Relaxed structures from a DFT study of these cases:
- an O vacancy with added N near the interface of amorphous SiO2 on amorphous InGaZnO4 (model 2)
- an O vacancy near the interface of amorphous SiO2 on amorphous InGaZnO4 (model 2)

They can include metastable forms and reference structures, such as a clean host or a free molecule. Learned potentials proposed many of the starting structures, and made any amorphous part.

A periodic cell (Ga20In20O150Si35Zn20), relaxed in r2SCAN:
245
Lattice="11 0 0 0 11 0 0 0 26.7144" pbc="T T T"
In 0.024 8.959 0.01
O 7.007 1.456 0.129
O 3.485 9.029 0.058
Zn 9.031 1.072 0.196
In 8.441 5.845 0.152
Zn 10.693 3.458 0.624
O 7.224 3.978 0.576
O 6.683 6.958 0.732
O 6.77 9.517 0.925
O 9.759 10.442 0.95
Zn 5.919 0.252 1.071
Ga 2.545 10.457 1.068
Zn 2.7 7.511 1.213
O 9.738 7.663 1.19
Zn 2.345 2.49 1.719
O 3.968 6.193 1.722
O 9.514 2.308 1.772
O 1.478 9.092 1.804
O 4.224 10.957 1.798
O 0.993 3.981 2.041
O 1.609 0.779 2.12
O 9.082 5.253 2.106
In 8.496 9.09 2.186
Zn 10.718 6.46 2.344
Zn 10.55 0.632 2.402
In 7.865 3.357 2.556
In 5.729 6.62 2.604
O 3.556 3.254 2.937
O 1.496 6.739 2.941
O 6.536 1.842 3.219
In 2.85 5.161 3.211
O 7.487 7.565 3.435
Ga 4.52 10.168 3.467
O 8.92 10.679 3.464
O 6.726 4.982 3.63
Ga 1.668 8.478 3.638
In 0.032 3.483 3.812
Ga 8.484 5.892 3.842
O 3.554 8.644 3.757
O 6.299 10.058 3.851
Zn 4.786 2.28 4.028
Zn 1.867 0.678 4.191
O 0.129 1.5 4.24
Ga 7.36 0.534 4.266
O 9.089 3.928 4.347
O 10.084 6.647 4.369
O 3.783 0.532 4.48
O 4.403 6.164 4.489
O 0.898 9.88 4.599
O 1.556 4.5 5.078
Zn 10.005 10.969 5.123
Zn 6.821 8.565 5.191
Ga 5.734 5.058 5.325
O 8.5 1.213 5.548
O 4.56 3.538 5.606
Ga 3.717 7.587 5.592
O 1.791 7.676 5.577
In 0.276 6.172 6.037
O 6.687 6.67 6.023
O 4.98 8.877 6.135
O 8.291 9.496 6.115
Ga 2.766 3.502 6.183
O 6.006 0.927 6.288
O 2.382 1.68 6.394
In 8.928 3.085 6.365
O 7.016 4.159 6.44
Ga 1.047 9.363 6.451
In 4.2 10.996 6.525
O 9.554 5.152 6.853
O 10.903 10.846 6.869
Zn 7.677 0.241 7.209
Ga 7.808 5.756 7.224
O 3.904 6.507 7.194
Zn 6.017 2.656 7.252
O 10.806 2.86 7.284
O 2.603 9.834 7.3
Ga 0.803 1.346 7.381
O 10.896 8.323 7.572
Ga 9.064 8.813 7.603
Zn 5.584 7.411 7.684
O 2.807 3.954 7.964
O 7.889 2.052 8.06
O 0.984 5.978 8.078
O 8.524 7.208 8.252
Zn 10.753 4.411 8.546
Ga 2.822 5.77 8.485
O 4.302 0.545 8.713
O 6.573 5.889 8.738
O 8.22 9.997 8.806
Zn 3.112 2.281 8.906
O 5.404 3.162 9.032
O 1.457 1.166 9.124
O 5.316 8.623 9.129
In 3.497 9.6 9.138
Ga 0.525 7.585 9.242
O 8.885 4.378 9.498
O 2.449 7.538 9.588
Ga 8.389 2.616 9.732
Ga 5.65 4.792 9.84
Ga 8.526 6.159 9.835
Zn 9.622 10.575 10.046
O 9.783 1.472 10.167
In 5.362 1.468 10.335
O 0.601 3.884 10.252
O 3.836 5.438 10.276
O 10.372 6.617 10.294
Ga 0.493 2.091 10.399
In 6.846 9.053 10.422
O 0.076 9.251 10.444
O 3.517 2.348 10.86
O 7.234 2.105 11.091
O 7.905 7.315 11.127
Ga 3.594 7.313 11.172
O 3.174 9.507 11.195
O 6.573 4.946 11.398
O 5.838 10.726 11.432
Ga 3.309 3.985 11.596
Zn 0.159 5.18 11.636
O 8.523 9.882 11.588
In 1.359 10.293 11.757
O 5.28 7.947 11.905
O 0.927 1.295 12.027
In 9.664 8.127 12.149
In 7.582 0.539 12.537
O 1.806 4.391 12.573
In 6.775 6.531 12.831
O 2.84 6.971 12.779
Zn 6.478 3.648 12.869
O 10.591 6.463 12.943
In 4.516 9.732 12.883
O 4.526 4.157 12.968
O 0.513 9.109 13.408
In 0.886 2.692 13.557
O 10.083 3.571 13.603
O 6.387 1.919 13.67
Zn 1.143 7.11 13.713
O 2.64 10.475 13.703
O 9.141 0.686 13.806
O 7.819 4.904 13.823
O 8.206 7.836 13.825
In 3.44 5.374 14.174
O 5.768 10.548 14.277
O 5.377 6.506 14.459
Si 1.345 9.993 14.549
Si 9.04 4.218 14.653
Si 5.779 1.045 14.901
O 2.267 3.285 14.907
O 0.381 0.226 14.986
Si 9.725 0.084 15.146
O 4.313 1.588 15.324
O 2.18 6.588 15.384
Si 8.293 8.262 15.389
O 9.234 9.573 15.448
O 8.246 3.131 15.568
O 9.894 5.054 15.803
Si 5.469 7.413 15.801
O 4.141 8.358 15.794
Si 3.367 2.734 15.919
O 6.744 8.377 15.894
O 1.639 9.105 15.856
O 6.732 1.125 16.218
O 4.223 4.144 16.166
Si 2.647 7.898 16.241
O 9.37 0.932 16.471
O 8.923 7.275 16.497
Si 8.102 1.916 16.594
Si 9.491 5.911 17.123
O 5.359 6.374 17.053
O 2.668 2.181 17.238
Si 4.879 4.893 17.471
O 2.643 7.668 17.814
O 6.078 3.995 18.008
O 8.415 5.124 18.048
O 8.118 2.46 18.117
O 10.679 6.302 18.169
O 0.618 0.85 18.321
Si 1.877 1.871 18.583
Si 7.566 3.884 18.633
O 3.747 4.947 18.611
O 1.306 3.238 19.22
O 9.924 9.802 19.269
Si 2.651 7.986 19.393
Si 10.839 0.132 19.553
O 2.947 1.154 19.575
O 3.105 9.501 19.679
Si 10.916 6.618 19.753
O 1.179 7.612 19.924
O 7.511 3.888 20.247
Si 3.853 5.444 20.158
O 3.693 7.044 20.17
O 9.878 1.184 20.339
O 0.161 5.204 20.531
O 9.711 7.463 20.452
Si 2.631 10.834 20.462
Si 1.258 4.007 20.643
Si 9.319 9.027 20.606
O 1.031 10.74 20.601
O 5.301 5.165 20.739
O 7.721 9.089 20.942
O 2.695 4.681 20.976
Si 6.527 4.402 21.429
Si 9.381 0.628 21.786
O 0.996 2.872 21.77
O 9.857 10.028 21.823
O 3.3 0.005 21.903
O 7.76 0.568 21.881
O 5.625 9.915 22.242
Si 7.223 10.042 22.188
O 5.89 3.157 22.251
O 7.273 5.443 22.38
O 10.028 1.549 22.936
Si 4.427 10.688 23
Si 0.468 2.267 23.168
O 9.598 4.99 23.447
O 8.773 7.412 23.376
O 5.055 1.039 23.628
Si 8.244 5.887 23.586
Si 5.378 2.616 23.667
O 7.828 9.755 23.672
O 1.376 1.201 24.009
O 3.98 3.316 24.179
O 0.476 3.469 24.229
O 3.777 9.815 24.188
O 0.941 5.981 24.28
Si 8.843 8.691 24.37
Si 10.773 4.876 24.525
O 6.528 2.941 24.771
O 3.252 7.278 24.773
O 10.303 9.159 24.803
O 7.58 5.692 25.014
Si 3.975 8.646 25.285
Si 2.081 6.327 25.373
O 5.574 8.405 25.407
Si 1.2 1.232 25.636
Si 3.474 3.472 25.709
O 8.131 8.282 25.794
O 2.766 4.911 25.905
O 10.249 4.881 26.078
O 10.781 1.79 26.183
O 2.384 2.316 26.241
O 1.524 10.768 26.236
Si 6.394 2.933 26.388
Si 6.7 8.307 26.537
O 1.338 7.112 26.577
O 4.771 3.13 26.665
